Relaxed structures from a DFT study of Cl at the Σ5 (210)[001] symmetric tilt grain boundary in fcc Ir

They can include metastable forms and reference structures, such as a clean host or a free molecule. Learned potentials proposed many of the starting structures, and made any amorphous part.

A periodic cell (ClIr149), relaxed in r2SCAN with the first 25 atoms held:
150
Lattice="9.6125 4.2988 0 0 8.5976 0 0 0 26.6006" pbc="T T T"
Ir 0 0.479 1.174
Ir 1.923 4.778 1.174
Ir 5.767 4.778 1.174
Ir 3.845 9.077 1.174
Ir 7.69 9.077 1.174
Ir 0 3.017 1.84
Ir 3.845 3.017 1.84
Ir 1.923 7.316 1.84
Ir 5.767 7.316 1.84
Ir 7.69 11.615 1.84
Ir 0 2.996 24.702
Ir 3.845 2.996 24.702
Ir 1.923 7.295 24.702
Ir 5.767 7.295 24.702
Ir 7.69 11.594 24.702
Ir 0 0.45 25.368
Ir 1.923 4.749 25.368
Ir 5.767 4.749 25.368
Ir 3.845 9.048 25.368
Ir 7.69 9.048 25.368
Ir 1.922 2.208 26.577
Ir 0 6.507 26.577
Ir 3.845 6.507 26.577
Ir 7.69 6.507 26.577
Ir 5.767 10.806 26.577
Ir 1.922 1.297 2.748
Ir -0.001 5.596 2.747
Ir 3.844 5.596 2.747
Ir 7.689 5.596 2.747
Ir 5.767 9.895 2.749
Ir 1.921 3.853 3.643
Ir 5.766 3.854 3.643
Ir 3.843 8.152 3.643
Ir 7.688 8.152 3.643
Ir 9.611 12.451 3.642
Ir 3.843 2.151 4.452
Ir 1.921 6.45 4.451
Ir 5.765 6.45 4.451
Ir 9.61 6.45 4.453
Ir 7.689 10.749 4.453
Ir 3.842 4.724 5.324
Ir 7.688 4.725 5.323
Ir 1.92 9.023 5.327
Ir 5.765 9.023 5.326
Ir 9.61 9.024 5.322
Ir 1.919 3.005 6.228
Ir 5.765 3.005 6.228
Ir 3.843 7.306 6.229
Ir 7.686 7.307 6.228
Ir 9.611 11.605 6.227
Ir 1.92 5.596 7.006
Ir 5.764 5.596 7.006
Ir 9.607 5.596 7.009
Ir 3.842 9.893 7.012
Ir 7.689 9.895 7.01
Ir 3.841 3.877 7.907
Ir 7.686 3.879 7.908
Ir 1.923 8.178 7.913
Ir 5.761 8.178 7.914
Ir 9.61 8.178 7.908
Ir 1.922 2.15 8.786
Ir 0 6.453 8.781
Ir 3.841 6.452 8.786
Ir 7.683 6.452 8.78
Ir 5.76 10.747 8.784
Ir -0.001 0.452 9.589
Ir 5.76 4.75 9.586
Ir 1.919 4.75 9.587
Ir 3.84 9.037 9.625
Ir 7.684 9.049 9.591
Ir 3.839 3.014 10.483
Ir 1.924 7.307 10.496
Ir 5.758 7.304 10.499
Ir 9.61 7.305 10.48
Ir 7.681 11.6 10.477
Ir 1.919 1.29 11.409
Ir 3.839 5.595 11.401
Ir 7.686 5.585 11.384
Ir 5.757 9.889 11.405
Ir 9.605 9.885 11.388
Ir 5.766 3.828 12.05
Ir 9.598 12.414 12.047
Ir 1.916 3.833 12.052
Ir 3.844 8.129 12.111
Ir 7.691 8.116 12.052
Ir 1.899 6.383 13.245
Ir 5.783 6.381 13.231
Ir 9.588 6.409 13.207
Ir 7.686 10.701 13.222
Ir 3.846 2.115 13.29
Ir 9.583 12.467 14.448
Ir 1.898 3.878 14.458
Ir 5.785 3.869 14.458
Ir 3.836 8.249 14.538
Ir 7.673 8.167 14.457
Ir 1.862 1.337 15.03
Ir 7.691 5.614 15.115
Ir 3.85 5.662 15.125
Ir 5.77 9.92 15.112
Ir 9.577 9.906 15.111
Ir 3.853 3.092 15.986
Ir 1.882 7.275 15.971
Ir 5.759 7.325 16.032
Ir 9.586 7.342 16.029
Ir 7.687 11.631 16.044
Ir 0.005 0.471 16.922
Ir 1.909 4.787 16.934
Ir 5.775 4.778 16.93
Ir 7.654 9.071 16.936
Cl 3.512 9.224 17.401
Ir 1.863 2.244 17.694
Ir 3.859 6.411 17.747
Ir 7.689 6.471 17.74
Ir 5.811 10.796 17.733
Ir 9.591 10.76 17.741
Ir 3.85 3.872 18.612
Ir 7.698 3.899 18.621
Ir 1.875 8.099 18.626
Ir 5.812 8.149 18.636
Ir 9.607 8.187 18.618
Ir 1.924 5.585 19.536
Ir 5.772 5.597 19.527
Ir 9.605 5.589 19.527
Ir 7.68 9.899 19.53
Ir 3.903 9.925 19.58
Ir 1.915 3.008 20.307
Ir 5.78 3.019 20.313
Ir 0.003 7.299 20.306
Ir 3.852 7.298 20.297
Ir 7.703 7.301 20.316
Ir 3.85 4.714 21.213
Ir 7.693 4.711 21.215
Ir 1.916 9.013 21.22
Ir 5.777 9.008 21.225
Ir 9.611 9.017 21.212
Ir 3.844 2.138 22.089
Ir 1.926 6.436 22.089
Ir 5.767 6.436 22.089
Ir 9.61 6.442 22.079
Ir 7.689 10.734 22.093
Ir 1.925 3.836 22.893
Ir 5.77 3.841 22.896
Ir 0.002 8.137 22.894
Ir 3.844 8.135 22.892
Ir 7.691 8.136 22.898
Ir 1.924 1.278 23.788
Ir 0.001 5.578 23.791
Ir 3.844 5.577 23.791
Ir 7.691 5.578 23.792
Ir 5.765 9.878 23.797

A slab (ClIr149), relaxed in r2SCAN with the first 25 atoms held:
150
Lattice="9.6125 4.2988 0 0 8.5976 0 0 0 38" pbc="T T F"
Ir 3.841 2.992 17.566
Ir 1.919 7.29 17.566
Ir 5.764 7.291 17.566
Ir 9.609 7.291 17.566
Ir 7.686 11.589 17.566
Ir 1.919 4.738 18.228
Ir 5.764 4.738 18.228
Ir 9.609 4.738 18.228
Ir 3.841 9.037 18.228
Ir 7.686 9.037 18.228
Ir 1.919 2.225 19.44
Ir 3.841 6.523 19.44
Ir 7.686 6.523 19.44
Ir 5.764 10.822 19.44
Ir 9.609 10.822 19.44
Ir 1.919 4.814 20.633
Ir 5.764 4.814 20.633
Ir 9.609 4.814 20.633
Ir 3.841 9.113 20.633
Ir 7.686 9.113 20.633
Ir 3.841 3.043 21.301
Ir 1.919 7.341 21.301
Ir 5.764 7.341 21.301
Ir 9.609 7.341 21.301
Ir 7.686 11.64 21.301
Cl 3.84 7.064 5.057
Ir 0.021 2.108 6.525
Ir 1.912 6.389 6.481
Ir 5.775 6.389 6.481
Ir 7.668 10.705 6.525
Ir 1.873 3.818 7.282
Ir 5.812 3.818 7.284
Ir 3.844 8.141 7.303
Ir 7.688 8.142 7.251
Ir 9.61 12.441 7.251
Ir 1.948 1.269 7.996
Ir 0.02 5.545 7.962
Ir 3.844 5.482 8.022
Ir 7.666 5.545 7.961
Ir 5.736 9.867 7.994
Ir 3.842 2.993 8.865
Ir 1.912 7.304 8.931
Ir 5.774 7.304 8.931
Ir 9.589 7.303 8.934
Ir 7.71 11.602 8.934
Ir 3.843 9.032 9.74
Ir 0.008 0.43 9.817
Ir 1.928 4.722 9.806
Ir 5.757 4.722 9.807
Ir 7.677 9.028 9.817
Ir 1.928 2.131 10.607
Ir 3.842 6.422 10.619
Ir 7.69 6.428 10.614
Ir 5.758 10.728 10.606
Ir 9.608 10.727 10.613
Ir 3.842 3.846 11.501
Ir 7.697 3.853 11.483
Ir 1.93 8.149 11.492
Ir 5.754 8.148 11.492
Ir 9.599 8.152 11.482
Ir 1.915 5.559 12.364
Ir 5.768 5.559 12.365
Ir 9.607 5.567 12.373
Ir 3.841 9.87 12.376
Ir 7.689 9.866 12.373
Ir 1.913 2.975 13.166
Ir 5.771 2.974 13.166
Ir 0.003 7.274 13.174
Ir 3.842 7.279 13.167
Ir 7.681 7.274 13.174
Ir 3.842 4.692 14.068
Ir 7.687 4.701 14.086
Ir 1.921 9 14.082
Ir 5.763 9 14.082
Ir 9.61 9 14.086
Ir 1.919 6.418 14.941
Ir 5.765 6.418 14.941
Ir 9.608 6.419 14.94
Ir 7.687 10.718 14.94
Ir 3.842 2.119 14.955
Ir 1.919 3.822 15.751
Ir 5.764 3.822 15.751
Ir 3.842 8.116 15.751
Ir 7.686 8.119 15.751
Ir 9.611 12.417 15.751
Ir 3.841 5.568 16.646
Ir 1.918 1.274 16.657
Ir 7.687 5.57 16.658
Ir 5.764 9.871 16.657
Ir 9.607 9.869 16.657
Ir 1.919 1.322 22.217
Ir 3.841 5.622 22.216
Ir 7.686 5.621 22.217
Ir 5.763 9.92 22.217
Ir 9.608 9.92 22.217
Ir 1.919 3.885 23.098
Ir 5.765 3.884 23.098
Ir 3.842 8.184 23.098
Ir 7.687 8.184 23.097
Ir 9.609 12.482 23.097
Ir 3.841 2.182 23.914
Ir 1.918 6.481 23.914
Ir 5.764 6.481 23.914
Ir 9.608 6.481 23.914
Ir 7.686 10.779 23.914
Ir 3.842 4.753 24.797
Ir 7.687 4.752 24.798
Ir 1.92 9.051 24.798
Ir 5.765 9.051 24.798
Ir 9.61 9.051 24.798
Ir 1.919 3.038 25.672
Ir 5.764 3.038 25.672
Ir 3.841 7.337 25.672
Ir 7.686 7.337 25.672
Ir 9.609 11.636 25.672
Ir 1.92 5.63 26.498
Ir 5.765 5.63 26.498
Ir 9.61 5.63 26.498
Ir 3.842 9.929 26.498
Ir 7.687 9.929 26.498
Ir 3.842 3.907 27.381
Ir 7.687 3.907 27.381
Ir 1.919 8.205 27.381
Ir 5.764 8.206 27.381
Ir 9.609 8.206 27.381
Ir 1.921 2.207 28.215
Ir 3.843 6.506 28.215
Ir 7.688 6.506 28.215
Ir 5.766 10.805 28.215
Ir 9.611 10.805 28.215
Ir 1.919 4.791 29.068
Ir 5.764 4.791 29.068
Ir 9.609 4.791 29.068
Ir 3.842 9.09 29.068
Ir 7.687 9.09 29.068
Ir -0.001 3.008 30.011
Ir 3.844 3.008 30.011
Ir 1.922 7.307 30.011
Ir 5.766 7.307 30.011
Ir 7.689 11.606 30.011
Ir 1.921 1.307 30.764
Ir 3.843 5.605 30.764
Ir 7.688 5.606 30.764
Ir 5.766 9.904 30.764
Ir 9.611 9.904 30.764
Ir 1.922 3.89 31.499
Ir 5.767 3.89 31.499
Ir 0 8.189 31.499
Ir 3.845 8.189 31.499
Ir 7.69 8.189 31.499

A slab (ClIr149), relaxed in r2SCAN with the first 25 atoms held:
150
Lattice="9.6125 4.2988 0 0 8.5976 0 0 0 38" pbc="T T F"
Ir 3.841 2.992 17.566
Ir 1.919 7.29 17.566
Ir 5.764 7.291 17.566
Ir 9.609 7.291 17.566
Ir 7.686 11.589 17.566
Ir 1.919 4.738 18.228
Ir 5.764 4.738 18.228
Ir 9.609 4.738 18.228
Ir 3.841 9.037 18.228
Ir 7.686 9.037 18.228
Ir 1.919 2.225 19.44
Ir 3.841 6.523 19.44
Ir 7.686 6.523 19.44
Ir 5.764 10.822 19.44
Ir 9.609 10.822 19.44
Ir 1.919 4.814 20.633
Ir 5.764 4.814 20.633
Ir 9.609 4.814 20.633
Ir 3.841 9.113 20.633
Ir 7.686 9.113 20.633
Ir 3.841 3.043 21.301
Ir 1.919 7.341 21.301
Ir 5.764 7.341 21.301
Ir 9.609 7.341 21.301
Ir 7.686 11.64 21.301
Ir -0.001 2.117 6.497
Ir 3.845 2.117 6.498
Ir 1.922 6.416 6.497
Ir 5.767 6.416 6.498
Ir 7.689 10.715 6.497
Ir 1.92 3.825 7.242
Ir 5.765 3.825 7.243
Ir 3.843 8.124 7.242
Ir 7.688 8.124 7.243
Ir 9.61 12.422 7.243
Ir 1.921 1.227 7.984
Ir 3.843 5.526 7.984
Ir 7.688 5.526 7.984
Ir 5.766 9.825 7.984
Ir 9.611 9.825 7.984
Ir 3.843 3.01 8.925
Ir 1.92 7.309 8.925
Ir 5.765 7.309 8.925
Ir 9.61 7.309 8.925
Ir 7.688 11.608 8.925
Ir 1.92 4.73 9.799
Ir 5.765 4.73 9.799
Ir 9.61 4.73 9.799
Ir 3.843 9.028 9.799
Ir 7.688 9.028 9.799
Ir 1.92 2.126 10.61
Ir 3.842 6.424 10.61
Ir 7.687 6.424 10.61
Ir 5.765 10.723 10.61
Ir 9.61 10.723 10.61
Ir 3.842 3.848 11.489
Ir 7.687 3.848 11.49
Ir 1.92 8.147 11.49
Ir 5.764 8.147 11.49
Ir 9.61 8.147 11.49
Ir 1.919 5.562 12.367
Ir 5.764 5.562 12.368
Ir 9.609 5.562 12.367
Ir 3.841 9.861 12.367
Ir 7.686 9.861 12.367
Ir 1.92 2.975 13.17
Ir 5.765 2.975 13.169
Ir 3.842 7.274 13.169
Ir 7.687 7.274 13.17
Ir 9.61 11.573 13.17
Ir 3.842 4.7 14.084
Ir 7.686 4.7 14.085
Ir 1.919 8.999 14.085
Ir 5.764 8.999 14.084
Ir 9.609 8.999 14.084
Ir 3.842 2.119 14.94
Ir 1.92 6.418 14.94
Ir 5.764 6.418 14.941
Ir 9.609 6.418 14.94
Ir 7.686 10.717 14.94
Ir 9.609 12.416 15.75
Ir 1.919 3.819 15.751
Ir 5.764 3.819 15.751
Ir 3.841 8.118 15.751
Ir 7.687 8.118 15.751
Ir 1.918 1.273 16.656
Ir 3.841 5.572 16.657
Ir 7.686 5.572 16.657
Ir 5.763 9.871 16.657
Ir 9.608 9.871 16.656
Ir 1.92 1.32 22.218
Ir 3.841 5.624 22.217
Ir 7.686 5.623 22.214
Ir 5.763 9.923 22.216
Ir 9.61 9.922 22.216
Ir 1.92 3.881 23.091
Ir 5.765 3.887 23.098
Ir 3.843 8.185 23.096
Ir 7.686 8.186 23.097
Ir 9.609 12.484 23.088
Ir 3.841 2.184 23.915
Ir 1.919 6.475 23.931
Ir 5.763 6.482 23.912
Ir 9.609 6.482 23.912
Ir 7.687 10.778 23.917
Ir 3.845 4.753 24.8
Ir 7.687 4.753 24.793
Ir 1.921 9.052 24.797
Ir 5.766 9.053 24.797
Ir 9.607 9.055 24.804
Ir 1.918 3.042 25.67
Ir 5.758 3.044 25.668
Ir 3.85 7.336 25.677
Ir 7.692 7.34 25.662
Ir 9.605 11.635 25.66
Ir -0.001 1.327 26.491
Ir 1.912 5.63 26.489
Ir 5.772 5.638 26.509
Ir 3.842 9.928 26.498
Ir 7.685 9.936 26.511
Ir 0.004 3.911 27.389
Ir 3.834 3.911 27.392
Ir 7.689 3.911 27.363
Ir 1.915 8.201 27.372
Ir 5.773 8.209 27.378
Ir 1.921 2.224 28.232
Ir 3.83 6.495 28.198
Ir 7.694 6.506 28.203
Ir 5.763 10.807 28.204
Ir 0.002 6.487 28.257
Ir 1.924 4.775 29.121
Ir 5.786 4.78 29.062
Ir 9.61 4.787 29.052
Ir 3.844 9.084 29.053
Ir 7.677 9.073 29.079
Ir 0.038 3.019 29.959
Ir 3.795 3.027 30.01
Ir 1.93 7.27 30.028
Ir 5.792 7.323 30.012
Ir 7.686 11.63 29.995
Ir 1.928 1.261 30.695
Ir 3.9 5.619 30.717
Ir 7.698 5.609 30.753
Ir 5.74 9.919 30.752
Ir 9.586 9.947 30.767
Ir 5.739 3.875 31.47
Ir 3.86 8.182 31.483
Ir 7.692 8.155 31.512
Ir 9.61 12.553 31.492
Cl 9.246 9.103 33.015

A slab (ClIr150), relaxed in r2SCAN with the first 25 atoms held:
151
Lattice="9.6125 4.2988 0 0 8.5976 0 0 0 38" pbc="T T F"
Ir 3.841 2.992 17.566
Ir 1.919 7.29 17.566
Ir 5.764 7.291 17.566
Ir 9.609 7.291 17.566
Ir 7.686 11.589 17.566
Ir 1.919 4.738 18.228
Ir 5.764 4.738 18.228
Ir 9.609 4.738 18.228
Ir 3.841 9.037 18.228
Ir 7.686 9.037 18.228
Ir 1.919 2.225 19.44
Ir 3.841 6.523 19.44
Ir 7.686 6.523 19.44
Ir 5.764 10.822 19.44
Ir 9.609 10.822 19.44
Ir 1.919 4.814 20.633
Ir 5.764 4.814 20.633
Ir 9.609 4.814 20.633
Ir 3.841 9.113 20.633
Ir 7.686 9.113 20.633
Ir 3.841 3.043 21.301
Ir 1.919 7.341 21.301
Ir 5.764 7.341 21.301
Ir 9.609 7.341 21.301
Ir 7.686 11.64 21.301
Cl 1.92 2.048 4.876
Ir 0.061 2.099 6.44
Ir 3.78 2.099 6.44
Ir 1.921 6.442 6.503
Ir 5.767 6.412 6.494
Ir 7.688 10.711 6.494
Ir 5.766 3.822 7.242
Ir 7.686 8.121 7.241
Ir 1.92 3.876 7.296
Ir 0.002 8.108 7.257
Ir 3.838 8.108 7.257
Ir 7.717 5.537 7.936
Ir 5.736 9.836 7.936
Ir 3.856 5.533 7.984
Ir 9.597 9.831 7.985
Ir 1.92 1.24 8.068
Ir 3.85 3.004 8.919
Ir 1.92 7.302 8.94
Ir 5.77 7.316 8.921
Ir 9.602 7.303 8.92
Ir 7.682 11.614 8.921
Ir 1.92 4.724 9.788
Ir 5.76 4.727 9.8
Ir 9.608 4.731 9.798
Ir 3.844 9.03 9.798
Ir 7.692 9.026 9.8
Ir 1.919 2.126 10.624
Ir 3.848 6.427 10.615
Ir 7.686 6.422 10.602
Ir 5.766 10.721 10.602
Ir 9.604 10.726 10.615
Ir 7.682 3.847 11.487
Ir 3.842 3.851 11.496
Ir 1.919 8.145 11.494
Ir 5.769 8.147 11.487
Ir 9.609 8.15 11.496
Ir 1.918 5.564 12.36
Ir 5.767 5.563 12.366
Ir 9.608 5.562 12.371
Ir 3.841 9.861 12.37
Ir 7.682 9.862 12.366
Ir 1.92 2.977 13.168
Ir 5.761 2.972 13.168
Ir 3.841 7.274 13.171
Ir 7.689 7.271 13.168
Ir 9.61 11.573 13.17
Ir 3.84 4.7 14.081
Ir 7.686 4.7 14.085
Ir 1.919 8.999 14.087
Ir 5.765 8.999 14.085
Ir 9.611 8.999 14.08
Ir 3.841 2.119 14.942
Ir 1.919 6.42 14.946
Ir 5.764 6.418 14.94
Ir 9.61 6.418 14.942
Ir 7.687 10.717 14.94
Ir 5.763 3.819 15.749
Ir 7.688 8.118 15.749
Ir 1.919 3.821 15.752
Ir 3.842 8.118 15.751
Ir 9.609 12.416 15.751
Ir 1.919 1.274 16.658
Ir 3.841 5.57 16.654
Ir 7.686 5.572 16.657
Ir 5.764 9.87 16.657
Ir 9.609 9.869 16.654
Ir 1.919 1.323 22.217
Ir 3.841 5.621 22.217
Ir 7.686 5.621 22.217
Ir 5.763 9.92 22.217
Ir 9.608 9.92 22.217
Ir 1.92 3.885 23.098
Ir 5.765 3.885 23.098
Ir 3.842 8.184 23.098
Ir 7.687 8.184 23.097
Ir 9.61 12.482 23.098
Ir 3.841 2.182 23.914
Ir 1.918 6.481 23.914
Ir 5.763 6.481 23.914
Ir 9.608 6.481 23.914
Ir 7.686 10.78 23.914
Ir 3.842 4.753 24.798
Ir 7.687 4.753 24.798
Ir 1.92 9.052 24.798
Ir 5.765 9.051 24.798
Ir 9.61 9.051 24.798
Ir 1.919 3.038 25.672
Ir 5.764 3.038 25.672
Ir 3.841 7.337 25.672
Ir 7.686 7.337 25.672
Ir 9.609 11.636 25.672
Ir 1.92 5.63 26.498
Ir 5.765 5.63 26.498
Ir 9.61 5.63 26.498
Ir 3.842 9.929 26.498
Ir 7.687 9.929 26.498
Ir 3.842 3.907 27.381
Ir 7.687 3.907 27.381
Ir 1.919 8.206 27.381
Ir 5.764 8.206 27.381
Ir 9.609 8.206 27.381
Ir 1.921 2.208 28.215
Ir 3.843 6.506 28.215
Ir 7.688 6.506 28.215
Ir 5.766 10.805 28.215
Ir 9.611 10.805 28.215
Ir 1.919 4.791 29.068
Ir 5.764 4.791 29.068
Ir 9.609 4.791 29.068
Ir 3.842 9.09 29.068
Ir 7.687 9.09 29.068
Ir -0.001 3.009 30.011
Ir 3.844 3.009 30.011
Ir 1.922 7.308 30.011
Ir 5.766 7.308 30.011
Ir 7.689 11.606 30.011
Ir 1.921 1.307 30.764
Ir 3.843 5.606 30.764
Ir 7.688 5.606 30.764
Ir 5.766 9.905 30.764
Ir 9.611 9.905 30.764
Ir 1.922 3.891 31.499
Ir 5.767 3.891 31.499
Ir 0 8.19 31.499
Ir 3.845 8.19 31.499
Ir 7.69 8.19 31.499
